Relaxed structures from a DFT study of a vacancy of Mo in free-standing monolayer 2H-MoTe2

They can include metastable forms and reference structures, such as a clean host or a free molecule. Learned potentials proposed many of the starting structures, and made any amorphous part.

A slab (Mo35Te72, charge +1, net moment 3 μB), relaxed in r2SCAN+rVV10:
107
Lattice="21.2375 0 0 -10.6187 18.3922 0 0 0 20" pbc="T T F"
Te -1.764 5.16 8.144
Te 1.772 5.162 8.141
Te -7.034 14.287 8.145
Te 7.032 14.281 8.138
Te -5.263 17.343 8.142
Te 5.263 17.342 8.138
Te 7.09 2.035 8.214
Te 10.621 2.048 8.194
Te 14.152 2.036 8.215
Te 3.56 2.052 8.197
Te 17.684 2.056 8.193
Te 5.31 5.119 8.213
Te 8.852 5.109 8.207
Te 12.391 5.111 8.207
Te 15.933 5.122 8.215
Te -3.544 8.186 8.203
Te 0.002 8.176 8.228
Te 3.548 8.183 8.203
Te 7.085 8.173 8.194
Te 10.621 8.177 8.207
Te 14.157 8.176 8.195
Te -5.304 11.233 8.204
Te -1.764 11.242 8.197
Te 1.767 11.24 8.196
Te 5.305 11.228 8.202
Te 8.839 11.24 8.215
Te 12.399 11.241 8.214
Te -3.535 14.304 8.228
Te 0.002 14.298 8.196
Te 3.538 14.303 8.23
Te 10.621 14.291 8.194
Te -1.756 17.37 8.203
Te 1.758 17.37 8.202
Te 0.008 1.988 8.478
Te -8.896 17.407 8.475
Te 8.899 17.402 8.502
Mo 3.742 0.011 10
Mo 10.621 0.014 10
Mo 17.483 0.019 10
Mo 5.319 3.069 10.001
Mo 8.862 3.06 10.001
Mo 12.38 3.062 10
Mo 15.926 3.07 10
Mo 1.885 3.236 10
Mo 19.36 3.229 10
Mo -3.507 6.143 10.001
Mo 0.004 6.088 10
Mo 3.513 6.141 10
Mo 7.082 6.143 10
Mo 10.621 6.133 10.001
Mo 14.16 6.146 10.001
Mo -1.783 9.21 10.001
Mo 1.786 9.209 10
Mo 5.323 9.189 10
Mo 8.841 9.192 10
Mo 12.399 9.194 10.001
Mo 15.918 9.192 10.001
Mo -3.533 12.242 10.001
Mo 3.536 12.238 10.001
Mo -7.055 12.286 10.001
Mo 0.003 12.26 10.001
Mo 7.052 12.285 10
Mo 10.619 12.261 10
Mo 8.756 15.136 10
Mo 12.475 15.157 10
Mo -5.343 15.349 10.001
Mo -1.748 15.331 10.001
Mo 1.749 15.333 10.001
Mo 5.35 15.35 10
Mo -3.543 18.36 10.001
Mo 3.546 18.358 10
Te 0.007 1.988 11.523
Te -8.896 17.407 11.526
Te 8.899 17.403 11.498
Te 7.091 2.036 11.787
Te 10.622 2.048 11.807
Te 14.153 2.036 11.785
Te 3.559 2.053 11.804
Te 17.684 2.056 11.807
Te 5.31 5.119 11.788
Te 8.852 5.11 11.794
Te 12.391 5.111 11.794
Te 15.933 5.122 11.787
Te -3.544 8.186 11.798
Te 0.002 8.176 11.774
Te 3.548 8.183 11.798
Te 7.085 8.173 11.806
Te 10.62 8.177 11.794
Te 14.156 8.176 11.807
Te -5.304 11.233 11.798
Te -1.764 11.242 11.805
Te 1.767 11.24 11.805
Te 5.305 11.229 11.799
Te 8.839 11.24 11.785
Te 12.399 11.241 11.787
Te -3.535 14.304 11.774
Te 0.002 14.298 11.805
Te 3.538 14.302 11.771
Te 10.621 14.291 11.807
Te -1.756 17.37 11.798
Te 1.759 17.37 11.799
Te -1.765 5.159 11.857
Te 1.772 5.162 11.86
Te -7.034 14.287 11.857
Te 7.031 14.281 11.862
Te -5.263 17.343 11.859
Te 5.263 17.342 11.862

A slab (Mo35Te72, charge +1, net moment 1 μB), relaxed in r2SCAN+rVV10:
107
Lattice="21.2375 0 0 -10.6187 18.3922 0 0 0 20" pbc="T T F"
Te 14.174 2.036 8.217
Te 17.718 2.009 8.2
Te 3.62 2.091 8.163
Te 7.12 2.058 8.207
Te 10.641 2.052 8.198
Te -1.732 5.062 8.194
Te 1.794 5.116 8.17
Te 5.342 5.137 8.207
Te 8.879 5.126 8.205
Te 12.412 5.116 8.204
Te 15.952 5.101 8.206
Te -3.536 8.157 8.209
Te 0 8.152 8.217
Te 3.545 8.172 8.206
Te 7.097 8.188 8.198
Te 10.636 8.19 8.204
Te 14.168 8.179 8.202
Te -1.783 11.233 8.205
Te 1.75 11.226 8.199
Te 5.292 11.224 8.2
Te -5.323 11.252 8.209
Te 8.85 11.256 8.217
Te 12.393 11.262 8.206
Te -3.562 14.318 8.217
Te -0.022 14.296 8.199
Te 3.508 14.287 8.217
Te 7.013 14.268 8.163
Te 10.598 14.335 8.197
Te -7.105 14.363 8.195
Te 5.246 17.331 8.163
Te -5.296 17.39 8.171
Te -1.77 17.377 8.206
Te 1.748 17.364 8.2
Te 0.107 1.893 8.336
Te 8.754 17.311 8.301
Te -8.937 17.542 8.337
Mo 7.077 0.007 10
Mo 10.617 0.013 10
Mo 3.651 0.101 10
Mo -1.737 3.031 10
Mo 1.916 3.118 10
Mo 5.348 3.088 10
Mo 8.884 3.079 10
Mo 12.402 3.07 10
Mo 15.964 3.058 10
Mo -3.505 6.1 10.001
Mo 0.028 6.08 10
Mo 3.545 6.127 10
Mo 10.646 6.146 10
Mo 14.182 6.134 10
Mo 7.108 6.154 10
Mo -5.309 9.197 10
Mo -1.775 9.186 10
Mo 1.771 9.189 10
Mo 5.32 9.189 10
Mo 8.86 9.204 10
Mo 12.403 9.214 10
Mo 3.52 12.232 10
Mo -7.089 12.306 10
Mo -3.553 12.263 10
Mo -0.013 12.255 10
Mo 7.044 12.264 10
Mo 10.631 12.295 10
Mo 8.759 15.205 10
Mo -1.776 15.333 10
Mo 1.734 15.325 10
Mo 5.298 15.32 10
Mo -8.871 15.371 10
Mo -5.343 15.378 10
Mo 3.526 18.361 10
Mo 6.933 18.369 10
Te 0.108 1.893 11.665
Te 8.754 17.312 11.699
Te -8.936 17.542 11.663
Te 14.174 2.035 11.783
Te 17.718 2.009 11.8
Te 3.621 2.091 11.837
Te 7.12 2.058 11.792
Te 10.64 2.052 11.802
Te -1.732 5.062 11.807
Te 1.794 5.116 11.831
Te 5.343 5.137 11.793
Te 8.879 5.126 11.795
Te 12.412 5.115 11.796
Te 15.951 5.1 11.794
Te -3.536 8.157 11.792
Te 0 8.152 11.784
Te 3.545 8.172 11.794
Te 7.098 8.188 11.802
Te 10.636 8.19 11.796
Te 14.168 8.179 11.798
Te -1.783 11.233 11.796
Te 1.751 11.226 11.801
Te 5.292 11.224 11.8
Te -5.323 11.252 11.792
Te 8.849 11.256 11.783
Te 12.393 11.262 11.794
Te -3.562 14.318 11.783
Te -0.022 14.296 11.801
Te 3.508 14.287 11.782
Te 7.013 14.268 11.836
Te 10.598 14.335 11.803
Te -7.105 14.363 11.806
Te 5.245 17.331 11.836
Te -5.296 17.39 11.829
Te -1.77 17.377 11.794
Te 1.748 17.364 11.8

A slab (Mo35Te72, charge +1, net moment 3 μB), relaxed in r2SCAN+rVV10:
107
Lattice="21.2375 0 0 -10.6187 18.3922 0 0 0 20" pbc="T T F"
Te 14.175 2.037 8.217
Te 17.72 2.009 8.199
Te 3.62 2.091 8.159
Te 7.12 2.058 8.208
Te 10.641 2.053 8.198
Te -1.732 5.065 8.193
Te 1.795 5.115 8.17
Te 5.343 5.137 8.208
Te 8.879 5.126 8.204
Te 12.412 5.115 8.205
Te 15.952 5.101 8.206
Te -3.535 8.158 8.209
Te 0.001 8.152 8.217
Te 3.546 8.173 8.205
Te 7.098 8.188 8.198
Te 10.637 8.19 8.204
Te 14.169 8.179 8.202
Te -1.783 11.234 8.205
Te 1.751 11.227 8.199
Te 5.293 11.224 8.199
Te -5.322 11.252 8.208
Te 8.851 11.255 8.217
Te 12.394 11.262 8.206
Te -3.562 14.319 8.217
Te -0.022 14.297 8.199
Te 3.508 14.287 8.217
Te 7.015 14.268 8.164
Te 10.599 14.334 8.195
Te -7.105 14.361 8.194
Te 5.247 17.332 8.165
Te -5.298 17.391 8.172
Te -1.77 17.378 8.206
Te 1.749 17.365 8.2
Te 0.107 1.893 8.344
Te 8.753 17.309 8.297
Te -8.94 17.541 8.345
Mo 7.077 0.007 10
Mo 10.618 0.013 10
Mo 3.652 0.107 10
Mo -1.739 3.035 10
Mo 1.92 3.118 10
Mo 5.345 3.087 10
Mo 8.885 3.079 10
Mo 12.403 3.07 10
Mo 15.966 3.058 10
Mo -3.505 6.102 10
Mo 0.028 6.081 10
Mo 3.546 6.128 10
Mo 10.646 6.146 10
Mo 14.183 6.134 10
Mo 7.109 6.154 10
Mo -5.308 9.197 10
Mo -1.775 9.187 10
Mo 1.773 9.189 10
Mo 5.321 9.19 10
Mo 8.861 9.204 10
Mo 12.404 9.213 10
Mo 3.521 12.233 10
Mo -7.088 12.305 10
Mo -3.552 12.263 10
Mo -0.013 12.255 10
Mo 7.045 12.264 10
Mo 10.632 12.295 10
Mo 8.763 15.203 10
Mo -1.776 15.334 10
Mo 1.736 15.325 10
Mo 5.299 15.32 10
Mo -8.871 15.365 10
Mo -5.344 15.378 10
Mo 3.527 18.362 10
Mo 6.936 18.37 10
Te 0.107 1.893 11.656
Te 8.752 17.309 11.704
Te -8.941 17.542 11.655
Te 14.175 2.036 11.783
Te 17.72 2.009 11.801
Te 3.62 2.091 11.841
Te 7.12 2.058 11.792
Te 10.641 2.053 11.802
Te -1.733 5.064 11.807
Te 1.795 5.115 11.83
Te 5.343 5.137 11.792
Te 8.879 5.126 11.796
Te 12.412 5.115 11.796
Te 15.952 5.101 11.794
Te -3.535 8.158 11.792
Te 0.001 8.152 11.784
Te 3.546 8.173 11.795
Te 7.098 8.188 11.802
Te 10.637 8.19 11.796
Te 14.169 8.179 11.798
Te -1.782 11.234 11.796
Te 1.752 11.227 11.801
Te 5.293 11.224 11.8
Te -5.322 11.252 11.792
Te 8.851 11.255 11.782
Te 12.394 11.262 11.794
Te -3.562 14.319 11.783
Te -0.022 14.297 11.801
Te 3.508 14.287 11.783
Te 7.014 14.268 11.835
Te 10.599 14.334 11.805
Te -7.104 14.361 11.806
Te 5.247 17.332 11.835
Te -5.298 17.392 11.829
Te -1.77 17.378 11.795
Te 1.749 17.365 11.8

A slab (Mo35Te72, charge +1, net moment 5 μB), relaxed in r2SCAN+rVV10:
107
Lattice="21.2375 0 0 -10.6187 18.3922 0 0 0 20" pbc="T T F"
Te 1.783 5.195 8.145
Te -7.032 14.274 8.123
Te 7.013 14.254 8.145
Te -5.257 17.348 8.123
Te 7.093 2.036 8.216
Te 10.626 2.047 8.195
Te 14.158 2.037 8.212
Te 17.696 2.046 8.195
Te 3.561 2.084 8.197
Te 5.318 5.129 8.211
Te 8.856 5.108 8.205
Te 12.395 5.107 8.204
Te 15.935 5.115 8.212
Te -1.767 5.169 8.158
Te -3.544 8.189 8.199
Te -0.002 8.192 8.22
Te 3.547 8.196 8.198
Te 7.084 8.173 8.194
Te 10.624 8.171 8.205
Te 14.16 8.169 8.195
Te -5.304 11.228 8.2
Te -1.77 11.248 8.194
Te 1.76 11.247 8.197
Te 5.296 11.225 8.198
Te 8.837 11.224 8.211
Te 12.404 11.234 8.216
Te -3.549 14.312 8.238
Te -0.006 14.303 8.194
Te 3.525 14.3 8.22
Te 10.596 14.269 8.197
Te 5.26 17.341 8.158
Te -1.755 17.374 8.2
Te 1.756 17.369 8.199
Te 0.026 2.122 8.379
Te 8.796 17.311 8.38
Te -8.968 17.441 8.635
Mo 3.806 0.036 10
Mo 10.621 0.012 10
Mo 17.532 0.005 9.999
Mo 5.324 3.081 10
Mo 8.866 3.06 10
Mo 12.386 3.062 9.999
Mo 15.936 3.063 9.999
Mo 19.382 3.209 9.999
Mo 1.87 3.258 9.999
Mo 0.01 6.117 9.999
Mo 7.088 6.145 9.999
Mo 10.627 6.128 9.999
Mo 14.162 6.137 9.999
Mo -3.519 6.154 9.999
Mo 3.527 6.162 9.999
Mo -1.785 9.217 9.999
Mo 1.782 9.215 9.999
Mo 5.32 9.192 9.999
Mo 8.843 9.183 9.999
Mo 12.403 9.187 9.999
Mo 15.92 9.19 10
Mo -3.541 12.239 10
Mo 3.53 12.243 9.999
Mo 10.614 12.243 10
Mo -7.047 12.288 10
Mo -0.007 12.267 9.999
Mo 7.046 12.259 9.999
Mo 8.734 15.146 9.999
Mo 12.492 15.08 10
Mo -1.75 15.342 10
Mo 1.745 15.332 9.999
Mo 5.327 15.328 9.999
Mo -5.374 15.365 10
Mo -3.545 18.353 10
Mo 3.531 18.365 9.999
Te -8.968 17.441 11.366
Te 0.026 2.122 11.619
Te 8.795 17.31 11.62
Te 7.093 2.036 11.783
Te 10.626 2.047 11.804
Te 14.158 2.037 11.786
Te 17.696 2.046 11.803
Te 3.561 2.084 11.802
Te 5.318 5.13 11.788
Te 8.856 5.109 11.793
Te 12.395 5.107 11.795
Te 15.935 5.115 11.786
Te -1.767 5.169 11.84
Te -3.544 8.189 11.8
Te -0.002 8.192 11.779
Te 3.547 8.196 11.8
Te 7.084 8.173 11.805
Te 10.624 8.17 11.793
Te 14.16 8.168 11.804
Te -5.304 11.227 11.8
Te -1.77 11.248 11.805
Te 1.76 11.247 11.802
Te 5.296 11.225 11.8
Te 8.837 11.224 11.788
Te 12.403 11.234 11.783
Te -3.549 14.312 11.762
Te -0.006 14.303 11.805
Te 3.525 14.3 11.778
Te 10.596 14.269 11.802
Te 5.26 17.341 11.84
Te -1.755 17.374 11.8
Te 1.757 17.369 11.8
Te 1.782 5.195 11.854
Te -7.032 14.273 11.877
Te 7.013 14.253 11.854
Te -5.257 17.348 11.877

A slab (Mo35Te72, charge +1, net moment 3 μB), relaxed in HSE06:
107
Lattice="21.0747 0 0 -10.5374 18.2512 0 0 0 20" pbc="T T F"
Te -1.752 5.121 8.15
Te 1.755 5.124 8.149
Te 6.975 14.168 8.144
Te 5.22 17.208 8.143
Te 3.533 2.041 8.209
Te 7.034 2.02 8.225
Te 10.536 2.032 8.203
Te 14.039 2.018 8.224
Te 17.543 2.042 8.204
Te 5.265 5.085 8.224
Te 8.78 5.071 8.217
Te 12.294 5.07 8.216
Te 15.81 5.084 8.223
Te -3.518 8.124 8.211
Te -0.001 8.114 8.239
Te 3.517 8.125 8.211
Te 7.027 8.111 8.203
Te 10.538 8.113 8.216
Te 14.047 8.11 8.203
Te -5.261 11.143 8.211
Te 5.259 11.142 8.21
Te -1.752 11.157 8.205
Te 1.749 11.157 8.204
Te 8.767 11.151 8.224
Te 12.308 11.15 8.223
Te -6.979 14.173 8.151
Te -3.513 14.196 8.239
Te -0.002 14.191 8.204
Te 3.51 14.195 8.239
Te 10.54 14.172 8.204
Te -5.224 17.211 8.151
Te -1.744 17.237 8.211
Te 1.74 17.236 8.21
Te 0.006 1.969 8.491
Te -8.829 17.271 8.488
Te 8.833 17.267 8.511
Mo 3.716 0.011 10.003
Mo 10.536 0.014 10.002
Mo 17.344 0.013 9.999
Mo 8.792 3.037 10.003
Mo 12.282 3.035 10.002
Mo 15.797 3.048 10.001
Mo 5.279 3.051 10.004
Mo 1.867 3.217 10.003
Mo 19.211 3.21 10.001
Mo 0.001 6.039 10.002
Mo -3.479 6.099 10.002
Mo 3.48 6.101 10.003
Mo 7.024 6.098 10.003
Mo 10.538 6.085 10.002
Mo 14.051 6.097 10.002
Mo -1.772 9.141 10.002
Mo 1.771 9.142 10.003
Mo 5.28 9.12 10.003
Mo 8.77 9.12 10.002
Mo 12.305 9.12 10.002
Mo 15.795 9.119 10.002
Mo -3.508 12.148 10.002
Mo 3.506 12.145 10.002
Mo -6.996 12.188 10.002
Mo -0.001 12.169 10.002
Mo 6.992 12.189 10.001
Mo 10.538 12.157 10.001
Mo 8.683 15.014 9.999
Mo 12.385 15.034 10.001
Mo -5.308 15.234 10.003
Mo -1.737 15.216 10.003
Mo 1.732 15.217 10.002
Mo 5.31 15.234 10
Mo -3.515 18.217 10.003
Mo 3.513 18.213 10.001
Te 0.004 1.966 11.511
Te -8.832 17.271 11.516
Te 8.833 17.267 11.486
Te 3.532 2.041 11.798
Te 7.035 2.02 11.782
Te 10.537 2.032 11.802
Te 14.04 2.017 11.779
Te 17.544 2.04 11.796
Te 5.265 5.086 11.782
Te 8.781 5.071 11.789
Te 12.294 5.07 11.788
Te 15.81 5.082 11.78
Te -3.518 8.123 11.794
Te -0.001 8.114 11.766
Te 3.517 8.126 11.794
Te 7.028 8.112 11.802
Te 10.538 8.113 11.788
Te 14.047 8.11 11.801
Te -5.261 11.143 11.794
Te 5.259 11.143 11.794
Te -1.752 11.157 11.799
Te 1.75 11.158 11.8
Te 8.767 11.152 11.779
Te 12.307 11.151 11.781
Te -3.513 14.196 11.767
Te -0.001 14.191 11.8
Te 3.511 14.196 11.763
Te 10.538 14.173 11.796
Te -1.743 17.237 11.794
Te 1.741 17.236 11.794
Te -1.753 5.119 11.853
Te 1.754 5.124 11.857
Te -6.981 14.173 11.853
Te 6.976 14.17 11.856
Te -5.224 17.211 11.856
Te 5.222 17.209 11.857

A slab (Mo35Te72, charge +1, net moment 1 μB), relaxed in HSE06:
107
Lattice="21.0747 0 0 -10.5374 18.2512 0 0 0 20" pbc="T T F"
Te 7.076 2.045 8.211
Te 10.564 2.036 8.204
Te 14.067 2.013 8.23
Te 17.577 1.984 8.203
Te 3.614 2.087 8.173
Te -1.713 4.988 8.216
Te 1.786 5.066 8.174
Te 5.309 5.106 8.211
Te 8.817 5.09 8.214
Te 12.32 5.076 8.21
Te 15.831 5.058 8.21
Te -3.51 8.086 8.215
Te -0.004 8.075 8.224
Te 3.514 8.105 8.215
Te 7.045 8.13 8.204
Te 10.557 8.131 8.209
Te 14.059 8.117 8.212
Te -1.778 11.141 8.215
Te 1.727 11.132 8.205
Te 5.241 11.132 8.203
Te -5.29 11.169 8.215
Te 8.777 11.175 8.23
Te 12.296 11.181 8.21
Te -3.547 14.211 8.223
Te -0.033 14.181 8.205
Te 3.469 14.17 8.227
Te 6.946 14.152 8.171
Te 10.506 14.229 8.2
Te -7.076 14.275 8.216
Te -1.761 17.242 8.215
Te 1.724 17.224 8.204
Te 5.192 17.191 8.17
Te -5.258 17.266 8.174
Te 0.136 1.845 8.309
Te 8.671 17.172 8.318
Te -8.873 17.447 8.308
Mo 7.019 0.014 9.999
Mo 10.534 0.012 10
Mo 3.618 0.109 9.999
Mo 19.373 2.941 10
Mo 12.309 3.048 10
Mo 15.849 3.035 10
Mo 1.904 3.08 10
Mo 5.327 3.076 9.999
Mo 8.822 3.055 9.999
Mo -3.48 6.045 10
Mo 0.039 6.018 10
Mo 3.521 6.072 10
Mo 7.057 6.113 10
Mo 10.572 6.103 9.999
Mo 14.076 6.083 10
Mo -5.267 9.127 9.999
Mo -1.765 9.104 10
Mo 1.749 9.111 10
Mo 5.277 9.117 10
Mo 8.794 9.135 10
Mo 12.306 9.149 9.999
Mo 3.483 12.128 10
Mo -7.043 12.215 9.999
Mo -3.536 12.171 9.999
Mo -0.02 12.156 10
Mo 6.971 12.167 10
Mo 10.553 12.208 10
Mo 8.685 15.078 10
Mo -1.773 15.211 9.999
Mo 1.707 15.203 10
Mo 5.247 15.197 10
Mo -5.307 15.277 9.999
Mo 12.229 15.308 9.999
Mo 3.486 18.205 10
Mo 6.864 18.23 10
Te 0.136 1.846 11.691
Te 8.67 17.172 11.683
Te -8.874 17.448 11.69
Te 7.076 2.045 11.788
Te 10.563 2.036 11.795
Te 14.067 2.014 11.77
Te 17.577 1.984 11.797
Te 3.614 2.087 11.826
Te -1.713 4.988 11.784
Te 1.787 5.066 11.825
Te 5.309 5.106 11.788
Te 8.817 5.09 11.785
Te 12.32 5.077 11.789
Te 15.831 5.059 11.789
Te -3.51 8.086 11.784
Te -0.004 8.075 11.775
Te 3.514 8.105 11.784
Te 7.045 8.13 11.795
Te 10.557 8.131 11.789
Te 14.059 8.117 11.787
Te -1.778 11.141 11.784
Te 1.727 11.132 11.794
Te 5.241 11.132 11.796
Te -5.29 11.169 11.784
Te 8.777 11.175 11.769
Te 12.297 11.181 11.789
Te -3.547 14.211 11.775
Te -0.033 14.181 11.794
Te 3.468 14.17 11.772
Te 6.946 14.152 11.829
Te 10.507 14.229 11.799
Te -7.076 14.275 11.782
Te -1.761 17.242 11.784
Te 1.724 17.224 11.796
Te 5.192 17.191 11.83
Te -5.258 17.266 11.825

A slab (Mo35Te72, charge +1, net moment 3 μB), relaxed in HSE06:
107
Lattice="21.0747 0 0 -10.5374 18.2512 0 0 0 20" pbc="T T F"
Te 7.076 2.046 8.213
Te 10.564 2.036 8.205
Te 14.069 2.015 8.231
Te 17.578 1.985 8.201
Te 3.613 2.086 8.169
Te -1.713 4.99 8.216
Te 1.788 5.064 8.174
Te 5.31 5.105 8.213
Te 8.817 5.09 8.214
Te 12.321 5.077 8.21
Te 15.832 5.059 8.211
Te -3.509 8.088 8.215
Te -0.002 8.074 8.224
Te 3.516 8.105 8.215
Te 7.046 8.13 8.205
Te 10.558 8.131 8.21
Te 14.06 8.117 8.213
Te -1.776 11.142 8.215
Te 1.729 11.132 8.206
Te 5.243 11.133 8.204
Te -5.287 11.169 8.215
Te 8.78 11.175 8.231
Te 12.298 11.181 8.21
Te -3.546 14.212 8.224
Te -0.031 14.182 8.206
Te 3.47 14.171 8.227
Te 6.949 14.153 8.173
Te 10.508 14.229 8.2
Te -7.074 14.273 8.216
Te -1.76 17.243 8.215
Te 1.726 17.225 8.204
Te 5.194 17.192 8.172
Te -5.258 17.268 8.174
Te 0.134 1.845 8.319
Te 8.67 17.171 8.314
Te -8.876 17.445 8.319
Mo 7.02 0.013 10
Mo 10.535 0.012 10
Mo 3.621 0.113 10
Mo 19.37 2.945 10
Mo 12.31 3.049 10
Mo 15.852 3.035 10
Mo 1.909 3.08 10
Mo 5.324 3.074 10
Mo 8.823 3.056 10
Mo -3.48 6.047 10
Mo 0.04 6.017 10
Mo 3.522 6.073 10
Mo 7.059 6.113 10
Mo 10.573 6.104 10
Mo 14.077 6.083 10
Mo -5.265 9.127 10
Mo -1.764 9.105 10
Mo 1.752 9.111 10
Mo 5.278 9.118 10
Mo 8.796 9.135 10
Mo 12.306 9.149 10
Mo 3.485 12.129 10
Mo -7.04 12.214 10
Mo -3.534 12.171 10
Mo -0.018 12.157 10
Mo 6.974 12.167 10
Mo 10.555 12.21 10
Mo 8.69 15.079 10
Mo -1.771 15.212 10
Mo 1.71 15.204 10
Mo 5.248 15.197 10
Mo -5.307 15.277 10
Mo 12.233 15.301 10
Mo 3.487 18.207 10
Mo 6.868 18.233 10.001
Te 0.133 1.846 11.682
Te 8.669 17.171 11.688
Te -8.876 17.446 11.68
Te 7.076 2.046 11.788
Te 10.564 2.036 11.795
Te 14.068 2.015 11.77
Te 17.579 1.985 11.799
Te 3.613 2.086 11.831
Te -1.713 4.99 11.785
Te 1.788 5.064 11.826
Te 5.31 5.105 11.788
Te 8.817 5.09 11.786
Te 12.321 5.077 11.79
Te 15.832 5.06 11.79
Te -3.509 8.088 11.785
Te -0.002 8.074 11.776
Te 3.516 8.105 11.785
Te 7.046 8.13 11.795
Te 10.558 8.131 11.79
Te 14.06 8.117 11.787
Te -1.776 11.142 11.785
Te 1.729 11.132 11.794
Te 5.243 11.133 11.797
Te -5.287 11.169 11.785
Te 8.78 11.175 11.769
Te 12.298 11.181 11.79
Te -3.546 14.212 11.776
Te -0.032 14.182 11.794
Te 3.47 14.171 11.773
Te 6.949 14.153 11.828
Te 10.509 14.229 11.8
Te -7.073 14.273 11.784
Te -1.76 17.243 11.785
Te 1.726 17.225 11.796
Te 5.194 17.192 11.828
Te -5.258 17.268 11.826

A slab (Mo35Te72, charge +1, net moment 5 μB), relaxed in HSE06:
107
Lattice="21.0747 0 0 -10.5374 18.2512 0 0 0 20" pbc="T T F"
Te 1.769 5.16 8.149
Te 6.951 14.14 8.149
Te -6.97 14.157 8.124
Te -5.207 17.209 8.124
Te 7.042 2.014 8.223
Te 10.544 2.03 8.201
Te 14.045 2.018 8.22
Te 17.553 2.032 8.204
Te 3.533 2.068 8.212
Te -1.757 5.132 8.163
Te 5.275 5.09 8.22
Te 8.787 5.067 8.213
Te 12.298 5.066 8.211
Te 15.811 5.078 8.22
Te -3.517 8.128 8.205
Te -0.002 8.126 8.229
Te 3.52 8.135 8.204
Te 7.03 8.108 8.2
Te 10.542 8.107 8.213
Te 14.05 8.104 8.201
Te -5.259 11.137 8.206
Te 5.252 11.136 8.205
Te 8.766 11.137 8.22
Te 12.312 11.146 8.223
Te -1.755 11.159 8.2
Te 1.746 11.158 8.203
Te -3.519 14.198 8.247
Te -0.005 14.19 8.2
Te 3.497 14.188 8.228
Te 10.51 14.157 8.212
Te -1.736 17.236 8.206
Te 1.741 17.232 8.206
Te 5.214 17.204 8.163
Te 0.022 2.116 8.386
Te 8.718 17.174 8.387
Te -8.891 17.3 8.651
Mo 3.797 0.021 10
Mo 10.541 0.01 10
Mo 17.386 0.003 9.999
Mo 8.798 3.033 9.999
Mo 12.29 3.036 9.999
Mo 15.807 3.04 9.999
Mo 5.291 3.056 10
Mo 1.85 3.245 9.999
Mo 19.225 3.192 9.999
Mo -3.492 6.111 9.999
Mo 0.009 6.066 9.999
Mo 3.496 6.119 9.999
Mo 7.032 6.098 9.999
Mo 10.544 6.079 9.999
Mo 14.051 6.089 9.999
Mo -1.772 9.145 10
Mo 1.769 9.144 10
Mo 5.28 9.119 10
Mo 8.772 9.111 9.999
Mo 12.309 9.115 9.999
Mo 15.797 9.117 10
Mo -3.511 12.14 10
Mo 3.501 12.146 10
Mo 10.535 12.141 9.999
Mo -6.985 12.188 10
Mo -0.007 12.17 10
Mo 6.985 12.165 9.999
Mo 8.65 15.027 9.999
Mo 12.417 14.952 10
Mo -5.329 15.244 10
Mo -1.731 15.221 10
Mo 1.731 15.211 10
Mo 5.286 15.208 9.999
Mo -3.51 18.205 10
Mo 3.5 18.218 9.999
Te -8.889 17.298 11.352
Te 0.022 2.114 11.61
Te 8.717 17.174 11.612
Te 7.042 2.015 11.776
Te 10.544 2.03 11.798
Te 14.045 2.018 11.779
Te 17.553 2.032 11.794
Te 3.533 2.069 11.787
Te -1.757 5.131 11.835
Te 5.275 5.09 11.779
Te 8.787 5.067 11.786
Te 12.298 5.066 11.788
Te 15.811 5.078 11.778
Te 1.769 5.16 11.85
Te -3.517 8.127 11.794
Te -0.002 8.126 11.77
Te 3.52 8.135 11.795
Te 7.03 8.108 11.799
Te 10.542 8.107 11.785
Te 14.05 8.104 11.798
Te -5.259 11.136 11.794
Te 5.252 11.136 11.795
Te 8.766 11.137 11.779
Te 12.312 11.146 11.776
Te -1.755 11.158 11.799
Te 1.746 11.158 11.796
Te 6.952 14.14 11.85
Te -3.518 14.198 11.754
Te -0.004 14.19 11.799
Te 3.497 14.188 11.771
Te 10.51 14.157 11.787
Te -1.736 17.236 11.794
Te 1.741 17.232 11.794
Te 5.215 17.205 11.835
Te -6.97 14.156 11.876
Te -5.207 17.209 11.876
